Relaxed structures: Fm-3m Na2Se(111) on P63/mmc Li3P(0001)

3 cells of Na2Se(111) on 4 of Li3P(0001), with [11-2] along [11-20]; the film is strained by +2.3% and +2.3% in the plane and −1.3% along its normal. The learned potential PET-MAD placed the film on the substrate, for up to three pairs of terminations. DFT then relaxed up to 6 Å on each side of the interface, with the rest of the substrate held and the rest of the film rigid, and the same atoms of each slab alone.

The interface (72 Li, 30 Na, 24 P and 15 Se atoms), relaxed in r2SCAN+rVV10:
141
Lattice="8.4421 0 0 -4.221 7.3111 0 0 0 53.76" pbc="T T F"
Li 2.112 1.22 6.927
Li 6.333 1.22 6.927
Li 0.001 4.876 6.927
Li 4.223 4.876 6.927
P -0.001 2.437 8.061
P 4.22 2.437 8.061
P -2.111 6.093 8.061
P 2.11 6.093 8.061
Li 0 0 8.174
Li 4.221 0 8.174
Li -2.111 3.655 8.174
Li 2.11 3.655 8.174
Li 2.109 1.218 9.35
Li 6.33 1.218 9.35
Li -0.002 4.874 9.35
Li 4.219 4.874 9.35
Li -0.002 2.437 10.586
Li 4.219 2.437 10.586
Li -2.113 6.093 10.586
Li 2.108 6.093 10.586
Li 0 0 11.824
Li 4.221 0 11.824
P 2.11 1.219 11.824
P 6.332 1.219 11.824
Li -2.111 3.656 11.824
Li 2.111 3.656 11.824
P 0 4.874 11.824
P 4.221 4.874 11.824
Li 0 2.437 13.075
Li 4.221 2.437 13.075
Li -2.111 6.093 13.075
Li 2.111 6.093 13.075
Li 2.11 1.219 14.34
Li 6.332 1.219 14.34
Li 0 4.874 14.34
Li 4.221 4.874 14.34
Li 0 0 15.591
Li 4.221 0 15.591
P 0 2.437 15.591
P 4.221 2.437 15.591
Li -2.111 3.656 15.591
Li 2.111 3.656 15.591
P -2.111 6.093 15.591
P 2.111 6.093 15.591
Li 2.11 1.219 16.842
Li 6.332 1.219 16.842
Li 0 4.874 16.842
Li 4.221 4.874 16.842
Li 0 2.437 18.107
Li 4.221 2.437 18.107
Li -2.111 6.093 18.107
Li 2.111 6.093 18.107
Li 0 0 19.358
Li 4.221 0 19.358
P 2.11 1.219 19.358
P 6.332 1.219 19.358
Li -2.111 3.656 19.358
Li 2.111 3.656 19.358
P 0 4.874 19.358
P 4.221 4.874 19.358
Li 0 2.437 20.609
Li 4.221 2.437 20.609
Li -2.111 6.093 20.609
Li 2.111 6.093 20.609
Li 2.11 1.219 21.874
Li 6.332 1.219 21.874
Li 0 4.874 21.874
Li 4.221 4.874 21.874
Li 0.001 0.007 23.081
Li 4.212 0.004 23.073
P 0.003 2.439 23.14
P 4.222 2.433 23.14
Li 2.109 3.653 23.079
Li 6.329 3.658 23.111
P -2.112 6.095 23.14
P 2.111 6.094 23.056
Li 6.331 1.244 24.323
Li -0.026 4.868 24.321
Li 4.242 4.863 24.318
Li 2.108 1.222 24.415
Li 2.118 6.086 25.466
Li -0.149 2.506 25.738
Li 4.346 2.535 25.74
Li -2.1 5.941 25.749
Li 4.25 0.093 26.389
Li 2.016 3.631 26.42
Li -4.156 7.246 26.426
P 6.36 1.166 26.803
P 0.032 4.933 26.797
P 4.144 4.88 26.789
P 2.11 1.22 26.966
Li -2.111 3.664 27.177
Li 2.101 6.099 27.789
Li -0.106 1.51 28.282
Li 3.468 3.008 28.284
Li -1.181 6.5 28.295
Na 5.192 1.185 29.594
Na 0.672 3.896 29.584
Na 4.786 5.946 29.55
Se -0.611 1.244 30.72
Se 3.531 3.631 30.714
Se -0.681 6.164 30.72
Na 2.149 1.239 31.556
Na -2.071 3.686 31.631
Na 2.159 6.115 31.684
Na -0.636 1.253 33.607
Na 3.553 3.654 33.605
Na -0.678 6.138 33.608
Se 2.153 1.245 34.544
Se -2.068 3.682 34.544
Se 2.154 6.119 34.544
Na 4.966 1.244 35.483
Na 0.745 3.681 35.483
Na -3.476 6.118 35.483
Na 2.152 1.243 37.443
Na -2.069 3.68 37.443
Na 2.152 6.117 37.443
Se 4.967 1.245 38.383
Se 0.746 3.682 38.383
Se -3.475 6.119 38.383
Na -0.662 1.244 39.322
Na 3.559 3.681 39.322
Na -0.662 6.118 39.322
Na 4.966 1.243 41.281
Na 0.745 3.68 41.281
Na -3.476 6.117 41.281
Se -0.661 1.245 42.221
Se 3.561 3.682 42.221
Se -0.661 6.119 42.221
Na 2.146 1.241 43.162
Na -2.075 3.678 43.162
Na 2.146 6.115 43.162
Na -0.654 1.248 45.102
Na 3.567 3.685 45.102
Na -0.654 6.122 45.102
Se 2.157 1.244 46.094
Se -2.064 3.681 46.094
Se 2.157 6.118 46.094
Na 4.969 1.244 46.906
Na 0.748 3.681 46.906
Na -3.473 6.118 46.906

The strained slab of Fm-3m Na2Se(111) alone (30 Na and 15 Se atoms), relaxed in r2SCAN+rVV10:
45
Lattice="8.4421 0 0 -4.221 7.3111 0 0 0 30.24" pbc="T T F"
Na 4.967 1.25 6.609
Na 0.746 3.685 6.606
Na -3.474 6.122 6.609
Se -0.658 1.247 7.41
Se 3.561 3.683 7.411
Se -0.659 6.122 7.409
Na 2.154 1.248 8.383
Na -2.065 3.685 8.393
Na 2.155 6.12 8.397
Na -0.657 1.247 10.327
Na 3.56 3.679 10.328
Na -0.662 6.123 10.327
Se 2.154 1.248 11.272
Se -2.067 3.685 11.272
Se 2.155 6.122 11.272
Na 4.967 1.247 12.211
Na 0.746 3.684 12.211
Na -3.475 6.121 12.211
Na 2.153 1.246 14.171
Na -2.068 3.683 14.171
Na 2.153 6.12 14.171
Se 4.968 1.248 15.11
Se 0.747 3.685 15.11
Se -3.474 6.122 15.11
Na -0.661 1.247 16.049
Na 3.56 3.684 16.049
Na -0.661 6.121 16.049
Na 4.967 1.246 18.009
Na 0.746 3.683 18.009
Na -3.475 6.12 18.009
Se -0.66 1.248 18.949
Se 3.561 3.685 18.949
Se -0.66 6.122 18.949
Na 2.147 1.244 19.89
Na -2.074 3.681 19.89
Na 2.147 6.118 19.89
Na -0.653 1.251 21.829
Na 3.568 3.688 21.829
Na -0.653 6.125 21.829
Se 2.158 1.247 22.821
Se -2.063 3.684 22.821
Se 2.158 6.121 22.821
Na 4.97 1.247 23.634
Na 0.749 3.684 23.634
Na -3.472 6.121 23.634
